Relaxed crystal structures

TiIr2O7 (Cmmm), relaxed in r2SCAN+rVV10:
{"group": "Cmmm", "cell": {"a": 7.114, "b": 10.299, "c": 3.4}, "sites": [["Ti", "2a", 0, 0, 0], ["Ir", "4f", 0.25, 0.25, 0.5], ["O", "2d", 0, 0, 0.5], ["O", "4j", 0, 0.2931, 0.5], ["O", "8p", 0.2025, 0.1402, 0]]}

TiIr2O7 (C2/c), relaxed in r2SCAN+rVV10:
{"group": "C2/c", "cell": {"a": 16.928, "b": 4.664, "c": 5.305, "beta": 87.25}, "sites": [["Ti", "4d", 0.25, 0.25, 0.5], ["Ir", "8f", 0.099, 0.2605, 0.2201], ["O", "4e", 0, 0.0615, 0.25], ["O", "8f", 0.0637, 0.4353, 0.9255], ["O", "8f", 0.1442, 0.0687, 0.5198], ["O", "8f", 0.2096, 0.4301, 0.2056]]}

TiIr2O7 (C2/m), relaxed in r2SCAN+rVV10:
{"group": "C2/m", "cell": {"a": 22.368, "b": 3.063, "c": 6.392, "beta": 97.32}, "sites": [["Ti", "2a", 0, 0, 0], ["Ti", "2d", 0, 0.5, 0.5], ["Ir", "4i", 0.1462, 0.5, 0.0701], ["Ir", "4i", 0.1475, 0, 0.571], ["O", "4i", -0.001, 0.5, 0.1934], ["O", "4i", 0.0884, 0, 0.0461], ["O", "4i", 0.056, 0, 0.5218], ["O", "4i", 0.1993, 0, 0.0826], ["O", "4i", 0.1454, 0.5, 0.3742], ["O", "4i", 0.1408, 0.5, 0.7625], ["O", "4i", 0.2271, 0, 0.6238]]}

TiIr2O7 (P2/m), relaxed in r2SCAN+rVV10:
{"group": "P2/m", "cell": {"a": 45.343, "b": 3.095, "c": 6.368, "beta": 94.46}, "sites": [["Ti", "2m", 0.0349, 0, 0.2692], ["Ti", "2n", 0.0356, 0.5, 0.7695], ["Ti", "2m", 0.1061, 0, 0.8088], ["Ti", "2n", 0.1054, 0.5, 0.3084], ["Ir", "2m", 0.1767, 0, 0.3478], ["Ir", "2n", 0.1771, 0.5, 0.848], ["Ir", "2m", 0.2475, 0, 0.8869], ["Ir", "2n", 0.2474, 0.5, 0.3868], ["Ir", "2m", 0.3179, 0, 0.4255], ["Ir", "2n", 0.3179, 0.5, 0.9256], ["Ir", "2m", 0.3905, 0, 0.9642], ["Ir", "2n", 0.3883, 0.5, 0.4633], ["O", "2n", 0.0353, 0.5, 0.0744], ["O", "2n", 0.0353, 0.5, 0.4647], ["O", "2m", 0.0076, 0, 0.7542], ["O", "2m", 0.0627, 0, 0.7847], ["O", "2n", 0.1062, 0.5, 0.6148], ["O", "2n", 0.1062, 0.5, 1.0028], ["O", "2m", 0.0784, 0, 0.2934], ["O", "2m", 0.1331, 0, 0.3237], ["O", "2n", 0.1768, 0.5, 0.1537], ["O", "2n", 0.1768, 0.5, 0.542], ["O", "2m", 0.1492, 0, 0.8326], ["O", "2m", 0.2044, 0, 0.8632], ["O", "2n", 0.2474, 0.5, 0.6932], ["O", "2n", 0.2475, 0.5, 0.0805], ["O", "2m", 0.2202, 0, 0.3717], ["O", "2m", 0.2746, 0, 0.4021], ["O", "2n", 0.3176, 0.5, 0.2315], ["O", "2n", 0.3178, 0.5, 0.6193], ["O", "2m", 0.2906, 0, 0.9102], ["O", "2m", 0.3453, 0, 0.9415], ["O", "2n", 0.3871, 0.5, 0.7699], ["O", "2n", 0.3877, 0.5, 0.1556], ["O", "2m", 0.3607, 0, 0.4476], ["O", "2m", 0.4142, 0, 0.4785], ["O", "2m", 0.4295, 0, 0.9814], ["O", "2n", 0.4637, 0.5, 0.3449], ["O", "2n", 0.4688, 0.5, 0.5331], ["O", "2m", 0.4965, 0, 0.9071]]}

TiIr2O7 (Pnna), relaxed in r2SCAN+rVV10:
{"group": "Pnna", "cell": {"a": 5.375, "b": 16.903, "c": 4.61}, "sites": [["Ti", "4d", 0.5639, 0.25, 0.25], ["Ir", "8e", 0.239, 0.0986, 0.2617], ["O", "4c", 0.25, 0, 0.0521], ["O", "8e", 0.9496, 0.0617, 0.446], ["O", "8e", 0.5268, 0.1465, 0.0504], ["O", "8e", 0.2644, 0.2051, 0.47]]}

TiIr2O7 (P21/c), relaxed in r2SCAN+rVV10:
{"group": "P2_1/c", "cell": {"a": 9.67, "b": 4.53, "c": 10.073, "beta": 99.51}, "sites": [["Ir", "4e", 0.1338, 0.0091, 0.2758], ["Ir", "4e", 0.2798, 0.0031, 0.569], ["Ti", "4e", 0.4285, -0.0047, 0.8557], ["O", "4e", 0.861, 0.3069, 0.0564], ["O", "4e", 0.0078, 0.2823, 0.3277], ["O", "4e", 0.1607, 0.2835, 0.6182], ["O", "4e", 0.2935, 0.2973, 0.8972], ["O", "4e", 0.4416, 0.3008, 0.1908], ["O", "4e", 0.5812, 0.2977, 0.4725], ["O", "4e", 0.7238, 0.2878, 0.7593]]}

TiIr2O7 (P21/c), relaxed in r2SCAN+rVV10:
{"group": "P2_1/c", "cell": {"a": 34.002, "b": 4.655, "c": 5.302, "beta": 95.57}, "sites": [["Ir", "4e", 0.0386, 0.9887, 0.189], ["Ir", "4e", 0.138, 0.9888, 0.2224], ["Ir", "4e", 0.2152, 0.0112, 0.6006], ["Ir", "4e", 0.3143, 0.0101, 0.6331], ["Ti", "4e", 0.3901, 0.0021, 0.9821], ["Ti", "4e", 0.4632, -0.0019, 0.3269], ["O", "4e", 0.0169, 0.1745, 0.8652], ["O", "4e", 0.0564, 0.8195, 0.5042], ["O", "4e", 0.0883, 0.184, 0.2056], ["O", "4e", 0.1202, 0.8194, 0.9072], ["O", "4e", 0.1597, 0.1746, 0.5461], ["O", "4e", 0.1934, 0.8256, 0.2766], ["O", "4e", 0.233, 0.1805, 0.9158], ["O", "4e", 0.2648, 0.8132, 0.6165], ["O", "4e", 0.2966, 0.186, 0.3227], ["O", "4e", 0.3372, 0.8171, 0.9524], ["O", "4e", 0.3695, 0.1818, 0.6683], ["O", "4e", 0.4115, 0.8177, 0.2922], ["O", "4e", 0.4417, 0.183, 0.0164], ["O", "4e", 0.485, 0.8157, 0.6375]]}

TiIr2O7 (P2), relaxed in r2SCAN+rVV10:
{"group": "P2", "cell": {"a": 6.36, "b": 3.102, "c": 45.104, "beta": 90.69}, "sites": [["Ti", "2e", 0.215, 0, 0.1053], ["Ti", "2e", 0.2218, 0.5406, 0.1788], ["Ti", "2e", 0.2775, 0.0572, 0.8159], ["Ti", "2e", 0.2846, 0.548, 0.8856], ["Ir", "2e", 0.2286, 0.0623, 0.2525], ["Ir", "2e", 0.2348, 0.5626, 0.3233], ["Ir", "2e", 0.2409, 0.0625, 0.394], ["Ir", "2e", 0.247, 0.5625, 0.4646], ["Ir", "2e", 0.253, 0.0625, 0.5352], ["Ir", "2e", 0.2591, 0.5625, 0.6058], ["Ir", "2e", 0.2652, 0.0625, 0.6762], ["Ir", "2e", 0.2713, 0.5615, 0.7465], ["O", "2e", 0.0242, 0.0582, 0.1818], ["O", "2e", 0.0415, 0.0625, 0.3235], ["O", "2e", 0.0538, 0.0625, 0.4647], ["O", "2e", 0.0659, 0.0625, 0.6058], ["O", "2e", 0.0769, 0.0617, 0.7469], ["O", "2e", 0.0958, 0.0431, 0.8919], ["O", "2e", 0.1473, 0.5212, 0.9581], ["O", "2e", 0.2112, 0.0521, 0.0157], ["O", "2e", 0.2135, 0.5305, 0.0826], ["O", "2e", 0.2175, 0.5705, 0.1385], ["O", "2e", 0.2263, 0.5631, 0.2248], ["O", "2e", 0.231, 0.5624, 0.28], ["O", "2e", 0.2385, 0.5625, 0.3666], ["O", "2e", 0.2432, 0.5625, 0.4213], ["O", "2e", 0.2507, 0.5625, 0.508], ["O", "2e", 0.2554, 0.5625, 0.5625], ["O", "2e", 0.2629, 0.5625, 0.649], ["O", "2e", 0.2675, 0.5625, 0.7032], ["O", "2e", 0.2754, 0.5572, 0.7908], ["O", "2e", 0.2793, 0.5533, 0.846], ["O", "2e", 0.2932, 0.5424, 0.9413], ["O", "2e", 0.3811, 0.0451, 0.0278], ["O", "2e", 0.4208, 0.0583, 0.1817], ["O", "2e", 0.4281, 0.0625, 0.3235], ["O", "2e", 0.4401, 0.0625, 0.4647], ["O", "2e", 0.4523, 0.0625, 0.6058], ["O", "2e", 0.4657, 0.0617, 0.7469], ["O", "2e", 0.4736, 0.0433, 0.8915]]}

TiIr2O7 (P21), relaxed in r2SCAN+rVV10:
{"group": "P2_1", "cell": {"a": 3.101, "b": 4.538, "c": 62.625, "beta": 89.85}, "sites": [["Ir", "2a", 0.249, -0.0001, 0.0178], ["Ir", "2a", 0.7471, 0.4999, 0.0536], ["Ir", "2a", 0.2452, -0.0001, 0.0892], ["Ir", "2a", 0.7433, 0.4998, 0.1249], ["Ir", "2a", 0.2414, -0.0003, 0.1607], ["Ir", "2a", 0.7395, 0.4997, 0.1963], ["Ir", "2a", 0.2376, 0, 0.2321], ["Ir", "2a", 0.7361, 0.497, 0.2675], ["Ti", "2a", 0.2658, -0.0018, 0.3039], ["Ti", "2a", 0.7821, 0.5059, 0.3397], ["Ti", "2a", 0.237, 0.0179, 0.3759], ["Ti", "2a", 0.7319, 0.5302, 0.4117], ["O", "2a", 0.7498, 0.1916, 0.0039], ["O", "2a", 0.7483, 0.8083, 0.0318], ["O", "2a", 0.2479, 0.3082, 0.0396], ["O", "2a", 0.2464, 0.6916, 0.0675], ["O", "2a", 0.746, 0.1915, 0.0753], ["O", "2a", 0.7445, 0.8084, 0.1032], ["O", "2a", 0.2441, 0.3083, 0.111], ["O", "2a", 0.2426, 0.6915, 0.1389], ["O", "2a", 0.7422, 0.1913, 0.1467], ["O", "2a", 0.7407, 0.8081, 0.1746], ["O", "2a", 0.2403, 0.3078, 0.1824], ["O", "2a", 0.2387, 0.6916, 0.2103], ["O", "2a", 0.7384, 0.1905, 0.2181], ["O", "2a", 0.7367, 0.8089, 0.246], ["O", "2a", 0.2369, 0.3073, 0.2536], ["O", "2a", 0.2342, 0.691, 0.2817], ["O", "2a", 0.7364, 0.1866, 0.2896], ["O", "2a", 0.7365, 0.7971, 0.3176], ["O", "2a", 0.231, 0.2964, 0.3258], ["O", "2a", 0.2371, 0.688, 0.3538], ["O", "2a", 0.7352, 0.1893, 0.3621], ["O", "2a", 0.7332, 0.7905, 0.3898], ["O", "2a", 0.2327, 0.2707, 0.3986], ["O", "2a", 0.2304, 0.6458, 0.4261], ["O", "2a", 0.7236, 0.1436, 0.4402], ["O", "2a", 0.8456, 0.1664, 0.4584], ["O", "2a", 0.3453, 0.6675, 0.4742], ["O", "2a", 0.2418, 0.6247, 0.4925]]}

TiIr2O7 (P21/c), relaxed in r2SCAN+rVV10:
{"group": "P2_1/n", "cell": {"a": 17.305, "b": 4.639, "c": 5.343, "beta": 87.03}, "sites": [["Ti", "4e", 0.0912, 0.2302, 0.1881], ["Ir", "4e", 0.604, 0.7652, 0.1956], ["Ir", "4e", 0.2485, 0.2326, 0.493], ["O", "4e", 0.9932, 0.09, 0.2538], ["O", "4e", 0.0721, 0.4305, 0.9083], ["O", "4e", 0.575, 0.9576, 0.9152], ["O", "4e", 0.1452, 0.0516, 0.4868], ["O", "4e", 0.6475, 0.5805, 0.4927], ["O", "4e", 0.2079, 0.4142, 0.1977], ["O", "4e", 0.7099, 0.94, 0.1975]]}

TiIr2O6 (P21), no spin, relaxed in r2SCAN+rVV10:
{"group": "P2_1", "cell": {"a": 3.111, "b": 4.506, "c": 54.055, "beta": 89.99}, "sites": [["Ir", "2a", 0.25, 0.0001, 0.0208], ["Ir", "2a", 0.7499, 0.5002, 0.0623], ["Ir", "2a", 0.2499, 0.0003, 0.1038], ["Ir", "2a", 0.7498, 0.5003, 0.1454], ["Ir", "2a", 0.2497, 0, 0.1869], ["Ir", "2a", 0.7497, 0.5, 0.2284], ["Ir", "2a", 0.2496, 0.0001, 0.27], ["Ir", "2a", 0.7496, 0.4968, 0.3112], ["Ti", "2a", 0.2872, -0.0057, 0.3536], ["Ti", "2a", 0.8025, 0.4973, 0.3952], ["Ti", "2a", 0.3034, -0.0019, 0.4372], ["Ti", "2a", 0.7997, 0.4977, 0.4791], ["O", "2a", 0.75, 0.1927, 0.0047], ["O", "2a", 0.75, 0.8076, 0.0368], ["O", "2a", 0.25, 0.3076, 0.0462], ["O", "2a", 0.2499, 0.6928, 0.0784], ["O", "2a", 0.7499, 0.1927, 0.0878], ["O", "2a", 0.7498, 0.808, 0.1199], ["O", "2a", 0.2498, 0.3078, 0.1293], ["O", "2a", 0.2498, 0.6929, 0.1614], ["O", "2a", 0.7498, 0.1926, 0.1708], ["O", "2a", 0.7497, 0.8076, 0.203], ["O", "2a", 0.2497, 0.3073, 0.2124], ["O", "2a", 0.2496, 0.6928, 0.2445], ["O", "2a", 0.7496, 0.1916, 0.2539], ["O", "2a", 0.7494, 0.808, 0.286], ["O", "2a", 0.2498, 0.3063, 0.2952], ["O", "2a", 0.2486, 0.6922, 0.3275], ["O", "2a", 0.7504, 0.1889, 0.3371], ["O", "2a", 0.7529, 0.7974, 0.3693], ["O", "2a", 0.2523, 0.2995, 0.3791], ["O", "2a", 0.2507, 0.6978, 0.4115], ["O", "2a", 0.7515, 0.197, 0.4208], ["O", "2a", 0.7514, 0.7999, 0.4535], ["O", "2a", 0.2505, 0.2999, 0.4627], ["O", "2a", 0.2518, 0.6946, 0.4954]]}
